Relaxed structures: I41/amd Sn(110) on P63/mmc Ta4AlC3(0001)

4 cells of Sn(110) on 6 of Ta4AlC3(0001), with [001] along [11-20]; the film is strained by −1.8% and −2.1% in the plane and +1.6% along its normal. The learned potential PET-MAD placed the film on the substrate, for up to three pairs of terminations. DFT then relaxed up to 6 Å on each side of the interface, with the rest of the substrate held and the rest of the film rigid, and the same atoms of each slab alone.

The interface (Al6C18Sn24Ta24), relaxed in r2SCAN+rVV10:
72
Lattice="3.1185 0 0 0 16.204 0 0 0 35.84" pbc="T T F"
Al 1.56 0.896 6.612
Al 0 3.597 6.612
Al 1.56 6.297 6.612
Al 0 8.998 6.612
Al 1.56 11.698 6.612
Al 0 14.399 6.612
Ta 3.115 0.004 8.806
Ta 1.556 2.704 8.806
Ta 3.115 5.405 8.806
Ta 1.556 8.106 8.806
Ta 3.115 10.806 8.806
Ta 1.556 13.507 8.806
C 3.116 1.801 9.999
C 1.557 4.502 9.999
C 3.116 7.203 9.999
C 1.557 9.903 9.999
C 3.116 12.604 9.999
C 1.557 15.305 9.999
Ta 1.558 0.899 11.285
Ta 3.117 3.6 11.285
Ta 1.558 6.3 11.285
Ta 3.117 9.001 11.285
Ta 1.558 11.702 11.285
Ta 3.117 14.402 11.285
C 1.556 2.701 12.605
C 3.111 5.399 12.611
C 1.552 8.1 12.609
C 3.117 10.804 12.607
C 1.561 13.501 12.611
C 0.001 16.202 12.611
Ta 3.112 1.815 13.949
Ta 1.558 9.915 13.948
Ta 1.547 4.491 13.955
Ta 3.109 7.199 13.958
Ta 0.005 12.599 13.957
Ta 1.562 15.297 13.959
C 1.558 0.9 15.206
C 1.537 6.308 15.233
C 3.113 9.001 15.209
C 0.013 14.408 15.24
C 3.104 3.598 15.254
C 1.566 11.703 15.252
Ta 0.002 0.021 16.411
Ta 1.544 2.681 16.41
Ta 3.089 5.397 16.405
Ta 1.55 8.123 16.418
Ta 0.009 10.783 16.409
Ta 1.578 13.495 16.416
Sn 1.581 0.62 18.785
Sn 1.446 4.682 18.765
Sn 3.102 8.767 18.792
Sn 0.103 12.747 18.777
Sn 1.66 2.66 20.912
Sn 2.977 10.782 20.965
Sn 1.02 14.789 20.977
Sn 0.701 6.67 21.059
Sn 2.009 4.773 23.14
Sn 1.949 12.872 23.119
Sn 0.707 0.605 23.163
Sn 0.526 8.746 23.177
Sn 1.042 2.763 25.207
Sn 2.602 6.814 25.207
Sn 1.042 10.865 25.207
Sn 2.602 14.915 25.207
Sn 1.821 0.737 27.367
Sn 0.261 4.788 27.367
Sn 1.821 8.839 27.367
Sn 0.261 12.89 27.367
Sn 2.608 2.76 29.401
Sn 1.049 6.811 29.401
Sn 2.608 10.862 29.401
Sn 1.049 14.913 29.401

The strained slab of I41/amd Sn(110) alone (Sn24), relaxed in r2SCAN+rVV10:
24
Lattice="3.1185 0 0 0 16.204 0 0 0 24" pbc="T T F"
Sn 2.23 0.266 6.779
Sn 0.674 4.319 6.778
Sn 2.228 8.369 6.778
Sn 0.668 12.422 6.777
Sn 2.314 2.45 8.789
Sn 0.752 6.5 8.79
Sn 2.31 10.552 8.789
Sn 0.752 14.602 8.792
Sn 0.532 0.492 10.937
Sn 2.099 4.543 10.937
Sn 0.538 8.594 10.937
Sn 2.095 12.645 10.938
Sn 0.842 2.639 13.022
Sn 2.401 6.69 13.022
Sn 0.842 10.741 13.022
Sn 2.401 14.792 13.022
Sn 1.619 0.614 15.182
Sn 0.06 4.665 15.182
Sn 1.619 8.716 15.182
Sn 0.06 12.766 15.182
Sn 2.407 2.636 17.217
Sn 0.848 6.687 17.217
Sn 2.407 10.738 17.217
Sn 0.848 14.789 17.217

The interface (Al6C18Sn24Ta24), relaxed in r2SCAN+rVV10:
72
Lattice="3.1185 0 0 0 16.204 0 0 0 35.84" pbc="T T F"
Ta 0.001 0.004 6.661
Ta 1.56 2.704 6.661
Ta 0.001 5.405 6.661
Ta 1.56 8.106 6.661
Ta 0.001 10.806 6.661
Ta 1.56 13.507 6.661
C 1.562 0.903 7.862
C 0.003 3.604 7.862
C 1.562 6.305 7.862
C 0.003 9.005 7.862
C 1.562 11.706 7.862
C 0.003 14.407 7.862
Ta 0.004 1.803 9.145
Ta 1.563 4.503 9.145
Ta 0.004 7.204 9.145
Ta 1.563 9.905 9.145
Ta 0.004 12.605 9.145
Ta 1.563 15.306 9.145
C 0.002 0 10.47
C 1.561 2.7 10.47
C 0.002 5.401 10.47
C 1.561 8.102 10.47
C 0.002 10.802 10.47
C 1.561 13.503 10.47
Ta 1.563 0.9 11.798
Ta 0.005 3.602 11.801
Ta 1.561 6.305 11.798
Ta 3.115 8.999 11.805
Ta 1.557 11.697 11.802
Ta 0.001 14.4 11.793
C 0.006 1.803 13.072
C 1.566 4.503 13.076
C 3.115 7.209 13.078
C 1.553 9.909 13.082
C 3.118 12.598 13.071
C 1.561 15.302 13.066
Ta 0.004 -0.001 14.275
Ta 1.566 2.701 14.291
Ta 0.009 5.406 14.275
Ta 1.549 8.108 14.286
Ta 3.11 10.806 14.304
Ta 1.561 13.499 14.272
Al 1.531 0.852 16.448
Al 3.108 14.386 16.43
Al 0.023 3.563 16.485
Al 1.59 6.381 16.494
Al 3.084 9.054 16.497
Al 1.508 11.715 16.572
Sn 3.078 5.204 18.694
Sn 1.542 9.509 18.876
Sn 0.195 13.233 18.866
Sn 1.77 1.135 19.096
Sn 0.806 7.322 20.806
Sn 2.278 3.297 20.986
Sn 2.529 11.324 21.027
Sn 0.73 15.34 20.986
Sn 0.001 1.237 23.001
Sn 1.488 5.34 23.044
Sn 0.148 9.258 23.028
Sn 1.61 13.352 23.066
Sn 0.806 3.247 25.11
Sn 2.366 7.298 25.11
Sn 0.806 11.349 25.11
Sn 2.366 15.4 25.11
Sn 1.585 1.222 27.271
Sn 0.025 5.272 27.271
Sn 1.585 9.323 27.271
Sn 0.025 13.374 27.271
Sn 2.372 3.244 29.305
Sn 0.813 7.295 29.305
Sn 2.372 11.346 29.305
Sn 0.813 15.397 29.305
